Relaxed structures from a DFT study of N on O's site next to a vacancy of O in ZrO2 (P21/c); on the O site with 4 Zr at a mean 2.21 Å and the O site with 3 Zr at a mean 2.09 Å

They can include metastable forms, forms that only their symmetry keeps from distorting, and reference structures, such as a clean host or a free molecule. Many lattices were held, and may come from another functional. Learned potentials proposed many of the starting structures, and made any amorphous part.

A supercell with the defect (1 N, 94 O and 48 Zr atoms, net moment 1 μB), relaxed in HSE06:
143
Lattice="-4.2917 -10.4497 -5.2508 4.2917 -10.4497 5.2508 -11.1685 5.2249 5.2802" pbc="T T T"
Zr -3.378 -10.235 -3.727
O -4.955 -9.109 -2.743
O -4.508 -11.789 -2.502
O -4.498 -6.57 -2.494
O -2.599 -14.755 -1.863
O -7.789 -9.559 -1.814
O -2.622 -9.56 -1.839
O -2.625 -4.331 -1.83
Zr -6.087 -10.66 -1.515
Zr -6.068 -5.451 -1.513
Zr -3.811 -13.274 -1.107
Zr -3.825 -8.07 -1.097
Zr -9.035 -8.01 -1.058
O -2.107 -17.387 -0.793
O -7.266 -12.176 -0.768
O -2.103 -12.156 -0.793
O -7.279 -6.932 -0.781
O -2.114 -6.948 -0.789
O -0.23 -19.637 -0.122
O -5.37 -14.404 -0.125
O -0.228 -14.412 -0.117
O -10.554 -9.232 -0.079
O -5.388 -9.18 -0.114
O -0.225 -9.182 -0.134
O -5.383 -3.957 -0.111
O -0.246 -3.969 -0.133
O -10.524 -3.878 -0.123
O -4.928 -11.718 0.129
N -10.267 -6.501 0.053
O -4.937 -6.499 0.132
O -3.037 -13.958 0.776
O -8.219 -8.734 0.813
O -3.043 -8.746 0.785
O -13.364 -3.495 0.832
O -8.195 -3.526 0.793
O -3.05 -3.517 0.798
Zr -1.334 -18.073 1.105
Zr -6.486 -12.84 1.104
Zr -1.337 -12.836 1.106
Zr -6.511 -7.615 1.111
Zr -1.335 -7.616 1.099
Zr -11.639 -2.389 1.117
Zr -6.499 -2.393 1.123
Zr -1.353 -2.385 1.113
Zr -11.613 -7.644 1.179
Zr -4.221 -15.459 1.511
Zr 0.898 -15.455 1.53
Zr -9.39 -10.244 1.546
Zr -4.244 -10.225 1.532
Zr 0.91 -10.228 1.523
Zr -9.445 -5.038 1.49
Zr -4.253 -5.008 1.536
Zr 0.922 -4.997 1.514
Zr -4.25 0.234 1.555
O -2.518 -16.564 1.829
O -12.85 -6.134 1.836
O -7.712 -6.13 1.844
O -2.546 -6.139 1.848
O -2.548 -0.9 1.845
O -7.684 -11.36 1.85
O -2.539 -11.355 1.851
O -7.704 -0.907 1.868
O -5.803 -14.341 2.508
O -0.66 -14.326 2.511
O -5.811 -9.11 2.514
O -0.654 -9.103 2.503
O -10.977 -3.897 2.505
O -5.813 -3.885 2.52
O -0.649 -3.881 2.495
O -5.828 1.355 2.53
O -10.944 -9.127 2.553
O -5.317 -17.003 2.693
O -0.198 -6.562 2.739
O -10.515 -11.809 2.777
O -5.352 -11.796 2.757
O -0.204 -11.787 2.761
O -10.51 -6.576 2.796
O -5.374 -6.566 2.761
O -10.514 -1.353 2.768
O -5.368 -1.347 2.776
O -3.472 -14.765 3.407
O -8.623 -9.56 3.442
O 1.676 -9.551 3.416
O -3.467 -9.53 3.412
O -8.644 -4.33 3.43
O -3.474 -4.321 3.417
O -8.609 0.968 3.417
O -8.655 -14.847 3.501
Zr -6.828 -15.832 3.719
Zr -6.916 -10.671 3.743
Zr -1.763 -10.663 3.738
Zr -12.076 -5.445 3.748
Zr -6.945 -5.441 3.736
Zr -1.766 -5.444 3.723
Zr -12.096 -0.247 3.744
Zr -12.072 -10.679 3.756
Zr -6.923 -0.227 3.753
Zr -9.821 -13.298 4.184
Zr -4.649 -13.265 4.166
Zr 0.47 -13.285 4.161
Zr -9.824 -8.071 4.188
Zr -4.679 -8.054 4.162
Zr 0.478 -8.056 4.152
Zr -4.683 -2.85 4.174
Zr -9.823 -2.846 4.161
Zr -9.916 2.34 4.162
O -8.115 -12.174 4.472
O 2.186 -12.167 4.467
O -2.964 -12.141 4.488
O -8.122 -6.942 4.488
O -2.99 -6.898 4.506
O -8.129 -1.702 4.49
O -6.243 -9.166 5.143
O -1.089 -9.174 5.139
O -6.245 -3.963 5.149
O -10.942 -11.726 5.405
O -5.784 -11.691 5.388
O -0.637 -11.717 5.396
O -10.943 -6.496 5.412
O -5.79 -6.496 5.406
O -0.634 -6.493 5.354
O -10.946 -1.268 5.398
O -5.78 -1.3 5.402
O -10.938 3.942 5.397
O -3.894 -8.762 6.026
O 1.242 -8.734 6.046
O -9.065 1.746 5.997
O -9.065 -8.739 6.073
O -3.89 -3.562 6.075
O -9.063 -3.513 6.065
Zr -7.358 -7.616 6.37
Zr -2.197 -7.618 6.362
Zr -7.35 -2.4 6.376
Zr -5.099 -10.219 6.787
Zr -5.105 -5.031 6.821
O -8.558 -11.348 7.108
O -8.549 -6.122 7.114
O -8.543 -0.89 7.105
O -3.452 -6.237 7.226
O -6.688 -9.127 7.771
O -6.66 -3.899 7.777
O -6.227 -6.588 8.037
Zr -7.791 -5.449 9.008
